Relaxed structures: Fm-3m TaN(100) on Cc Cu2GeSe3(010)

9 cells of TaN(100) on 2 of Cu2GeSe3(010), with [01-3] along [001]; the film is strained by +2.6% and −2.5% in the plane and +0.3% along its normal. The learned potential PET-MAD placed the film on the substrate, for up to three pairs of terminations. DFT then relaxed up to 6 Å on each side of the interface, with the rest of the substrate held and the rest of the film rigid, and the same atoms of each slab alone.

The interface (32 Cu, 16 Ge, 54 N, 48 Se and 54 Ta atoms), relaxed in r2SCAN+rVV10:
204
Lattice="2.2289 6.4211 0 -11.28 6.4211 0 0 0 50.4" pbc="T T F"
Se -6.938 7.263 7.413
Se -0.183 7.263 7.413
Se -4.689 3.983 7.508
Se -9.214 10.404 7.508
Ge -2.702 3.005 8.178
Ge -7.227 9.426 8.178
Cu -5.035 6.187 8.305
Cu 1.72 6.187 8.305
Cu -7.879 6.539 9.507
Cu -1.125 6.539 9.507
Cu -5.719 3.293 9.584
Cu 1.035 3.294 9.584
Se -1.231 4.112 9.616
Se -5.756 10.533 9.616
Se -10.2 7.295 9.652
Se -3.446 7.295 9.652
Ge -0.108 0.155 11.553
Cu -2.285 3.204 11.579
Se -4.568 4.075 11.577
Ge -4.633 6.576 11.553
Se -6.908 7.237 11.593
Se -0.153 7.237 11.593
Cu -6.81 9.626 11.579
Se -9.094 10.496 11.577
Ge -5.77 3.352 13.607
Ge 0.985 3.352 13.607
Se -1.282 4.036 13.581
Cu -7.916 6.421 13.59
Cu -1.162 6.421 13.59
Se -10.186 7.281 13.582
Se -3.432 7.281 13.582
Se -5.808 10.457 13.581
Se -4.586 4.075 15.524
Cu -4.613 6.455 15.496
Cu 2.142 6.455 15.496
Se -6.848 7.286 15.536
Se -0.094 7.286 15.536
Se -9.111 10.496 15.524
Cu -2.35 3.244 15.564
Cu -6.876 9.665 15.564
Cu 1.101 3.211 17.47
Se -1.169 4.07 17.478
Ge -8.033 6.562 17.454
Ge -1.278 6.562 17.454
Se -10.299 7.247 17.48
Se -3.545 7.247 17.48
Cu -3.425 9.632 17.47
Se -5.695 10.492 17.478
Ge -2.393 3.352 19.498
Se -4.659 4.036 19.472
Cu -4.539 6.421 19.482
Cu 2.215 6.421 19.482
Se -6.809 7.281 19.474
Se -0.055 7.281 19.474
Ge -6.918 9.773 19.498
Se -9.185 10.457 19.472
Se -1.208 4.075 21.416
Cu -7.99 6.455 21.388
Cu -1.236 6.455 21.388
Se -10.226 7.286 21.428
Se -3.471 7.286 21.428
Se -5.734 10.496 21.416
Cu 1.027 3.244 21.455
Cu -3.498 9.665 21.455
Ge -0.13 0.141 23.345
Ge -4.655 6.562 23.345
Cu -2.276 3.211 23.362
Se -4.546 4.07 23.37
Se -6.922 7.247 23.371
Se -0.168 7.247 23.371
Cu -6.802 9.632 23.362
Se -9.072 10.492 23.37
Ge 0.923 3.412 25.349
Cu -7.956 6.346 25.305
Se -10.155 7.336 25.334
Se -1.336 4.113 25.365
Cu -1.193 6.477 25.371
Se -3.472 7.206 25.408
Se -5.803 10.39 25.353
Ge -5.76 3.3 25.457
Se -9.01 10.598 27.135
Cu -0.114 0.144 27.236
Se -0.035 7.508 27.169
Cu -6.958 9.407 27.155
Cu -4.613 6.213 27.315
Se -6.851 7.064 27.273
Cu -2.325 3.468 27.501
Se -4.754 3.84 27.574
Cu 1.01 3.157 28.821
Se -0.906 4.447 29.234
Se -10.134 7.304 29.229
Cu -4.233 9.139 29.194
Se -6.303 10.31 29.246
Ge -7.873 6.29 29.272
Se -3.381 6.932 29.255
Ge -0.908 7.028 29.291
N -0.678 1.781 31.549
N -3.01 3.904 31.611
N -5.206 6.074 31.613
N -7.502 8.335 31.644
Ta -2.727 1.759 31.842
Ta -0.856 3.941 31.82
Ta -9.9 8.265 31.787
N -9.673 10.388 31.8
Ta -3.079 6.116 31.893
Ta -7.29 6.287 31.877
Ta -5.163 8.221 31.866
Ta -7.128 10.349 31.886
N -5.01 10.44 31.916
Ta -5.107 3.977 31.977
N -9.575 6.101 32.015
N -0.702 6.055 31.981
Ta 1.532 6.079 31.991
N -2.839 8.238 31.996
Ta -0.583 1.816 33.847
Ta -7.269 8.257 33.846
Ta -2.849 3.97 33.888
Ta -4.977 6.101 33.898
N -2.88 1.803 34.049
N -9.553 8.237 34.014
Ta -9.755 10.408 33.979
Ta -5.29 10.453 34.031
N -5.139 3.906 34.064
N -0.66 3.932 34.115
Ta -0.414 6.048 34.087
Ta -9.392 6.066 34.134
N -7.141 6.12 34.078
N -2.645 6.062 34.102
N 1.911 6.105 34.061
Ta -2.994 8.128 34.093
N -5.107 8.291 34.093
N -7.534 10.374 34.112
N -0.422 1.794 36.084
N -2.699 3.934 36.127
N -5.259 6.07 36.112
N -7.208 8.225 36.104
N -9.813 6.084 36.244
N -0.817 6.079 36.222
Ta 1.478 6.09 36.228
N -2.699 8.206 36.207
N -9.467 10.372 36.162
N -4.947 10.357 36.178
Ta -2.675 1.798 36.341
Ta -4.959 3.949 36.342
Ta -0.473 3.925 36.349
Ta -7.465 6.095 36.266
Ta -3.031 6.056 36.293
Ta -9.463 8.228 36.334
Ta -5 8.205 36.335
Ta -7.25 10.345 36.342
Ta -0.799 1.801 38.334
Ta -3.058 3.942 38.334
Ta -9.82 6.082 38.334
Ta -5.317 6.082 38.334
Ta -0.814 6.082 38.334
Ta -7.576 8.222 38.334
Ta -3.073 8.222 38.334
Ta -9.835 10.363 38.334
Ta -5.332 10.363 38.334
N -3.075 1.802 38.529
N -5.334 3.942 38.529
N -0.831 3.942 38.529
N -7.593 6.083 38.529
N -3.09 6.083 38.529
N 1.413 6.083 38.529
N -9.852 8.223 38.529
N -5.349 8.223 38.529
N -7.608 10.363 38.529
N -0.689 1.802 40.537
N -2.948 3.943 40.537
N -9.71 6.083 40.537
N -5.207 6.083 40.537
N -0.704 6.083 40.537
N -7.466 8.223 40.537
N -2.963 8.223 40.537
N -9.725 10.364 40.537
N -5.222 10.364 40.537
Ta -2.942 1.802 40.785
Ta -5.201 3.943 40.785
Ta -0.698 3.943 40.785
Ta -7.46 6.083 40.785
Ta -2.957 6.083 40.785
Ta 1.546 6.083 40.785
Ta -9.719 8.223 40.785
Ta -5.216 8.223 40.785
Ta -7.475 10.364 40.785
Ta -0.848 1.801 42.705
Ta -3.107 3.941 42.705
Ta -9.869 6.082 42.705
Ta -5.366 6.082 42.705
Ta -0.863 6.082 42.705
Ta -7.625 8.222 42.705
Ta -3.122 8.222 42.705
Ta -9.884 10.362 42.705
Ta -5.381 10.362 42.705
N -3.099 1.802 43.064
N -5.358 3.942 43.064
N -0.855 3.942 43.064
N -7.617 6.082 43.064
N -3.114 6.083 43.064
N 1.389 6.083 43.064
N -9.876 8.223 43.064
N -5.373 8.223 43.064
N -7.632 10.363 43.064

The strained slab of Fm-3m TaN(100) alone (54 N and 54 Ta atoms), relaxed in r2SCAN+rVV10:
108
Lattice="2.2289 6.4211 0 -11.28 6.4211 0 0 0 25.6" pbc="T T F"
N -4.908 6.07 7.043
N -0.411 6.07 7.048
N -0.373 1.796 7.146
N -2.706 3.904 7.094
N -9.412 6.066 7.055
N -7.149 8.216 7.141
N -2.646 8.216 7.144
N -9.487 10.324 7.102
N -4.98 10.327 7.107
Ta -2.62 1.765 7.46
Ta -4.94 3.953 7.458
Ta -0.452 3.954 7.457
Ta -7.142 6.052 7.463
Ta -2.655 6.052 7.462
Ta 1.848 6.052 7.465
Ta -9.393 8.183 7.46
Ta -4.891 8.187 7.46
Ta -7.23 10.373 7.459
Ta -0.614 1.802 9.41
Ta -2.552 3.901 9.399
Ta -9.523 6.065 9.384
Ta -5.02 6.064 9.381
Ta -0.513 6.062 9.383
Ta -7.391 8.221 9.408
Ta -2.889 8.227 9.409
Ta -9.329 10.322 9.399
Ta -4.826 10.318 9.402
N -2.877 1.779 9.574
N -4.774 3.927 9.569
N -0.272 3.923 9.568
N -7.27 6.059 9.589
N -2.765 6.063 9.586
N 1.737 6.061 9.592
N -9.654 8.203 9.575
N -5.151 8.2 9.575
N -7.048 10.346 9.569
N -0.389 1.783 11.608
N -2.63 3.923 11.605
N -9.403 6.062 11.593
N -4.901 6.062 11.591
N -0.397 6.061 11.592
N -7.166 8.204 11.607
N -2.664 8.204 11.608
N -9.407 10.343 11.606
N -4.904 10.344 11.608
Ta -2.64 1.783 11.835
Ta -4.869 3.926 11.843
Ta -0.366 3.925 11.844
Ta -7.146 6.06 11.849
Ta -2.644 6.06 11.848
Ta 1.86 6.06 11.849
Ta -9.417 8.204 11.836
Ta -4.914 8.204 11.836
Ta -7.144 10.347 11.843
Ta -0.779 1.788 13.821
Ta -3.038 3.928 13.821
Ta -9.8 6.069 13.821
Ta -5.297 6.069 13.821
Ta -0.794 6.069 13.821
Ta -7.556 8.209 13.821
Ta -3.053 8.209 13.821
Ta -9.815 10.35 13.821
Ta -5.312 10.35 13.821
N -3.055 1.789 14.015
N -5.314 3.929 14.015
N -0.811 3.929 14.015
N -7.573 6.069 14.015
N -3.07 6.069 14.015
N 1.433 6.069 14.015
N -9.832 8.21 14.015
N -5.329 8.21 14.015
N -7.588 10.35 14.015
N -0.668 1.789 16.023
N -2.927 3.93 16.023
N -9.689 6.07 16.023
N -5.186 6.07 16.023
N -0.683 6.07 16.023
N -7.445 8.21 16.023
N -2.942 8.21 16.023
N -9.704 10.351 16.023
N -5.201 10.351 16.023
Ta -2.922 1.789 16.27
Ta -5.181 3.93 16.27
Ta -0.678 3.93 16.27
Ta -7.44 6.07 16.27
Ta -2.937 6.07 16.27
Ta 1.566 6.07 16.27
Ta -9.699 8.21 16.27
Ta -5.196 8.21 16.27
Ta -7.455 10.351 16.27
Ta -0.828 1.788 18.191
Ta -3.087 3.928 18.191
Ta -9.849 6.069 18.191
Ta -5.346 6.069 18.191
Ta -0.843 6.069 18.191
Ta -7.605 8.209 18.191
Ta -3.102 8.209 18.191
Ta -9.864 10.349 18.191
Ta -5.361 10.349 18.191
N -3.079 1.789 18.55
N -5.338 3.929 18.55
N -0.835 3.929 18.55
N -7.597 6.069 18.55
N -3.094 6.069 18.55
N 1.409 6.069 18.55
N -9.856 8.21 18.55
N -5.353 8.21 18.55
N -7.612 10.35 18.55
